Relaxed structures from a DFT study of a free-standing (100) film of 4 cation layers cut from rock salt (Fm-3m) GaN; bare

They can include metastable forms, forms that only their symmetry keeps from distorting, and reference structures, such as a clean host or a free molecule. Many lattices were held, and may come from another functional. Learned potentials proposed many of the starting structures, and made any amorphous part.

A film (4 Ga and 4 N atoms), relaxed in r2SCAN+rVV10:
8
Lattice="2.9824 0 0 0 2.9824 0 0 0 20.3" pbc="T T F"
N 0.005 0 6.977
Ga 1.497 1.492 7.032
Ga 0.005 0.001 9.085
N 1.496 1.491 9.101
N 0.005 0 11.199
Ga 1.496 1.492 11.215
Ga 0.005 0 13.268
N 1.496 1.491 13.323
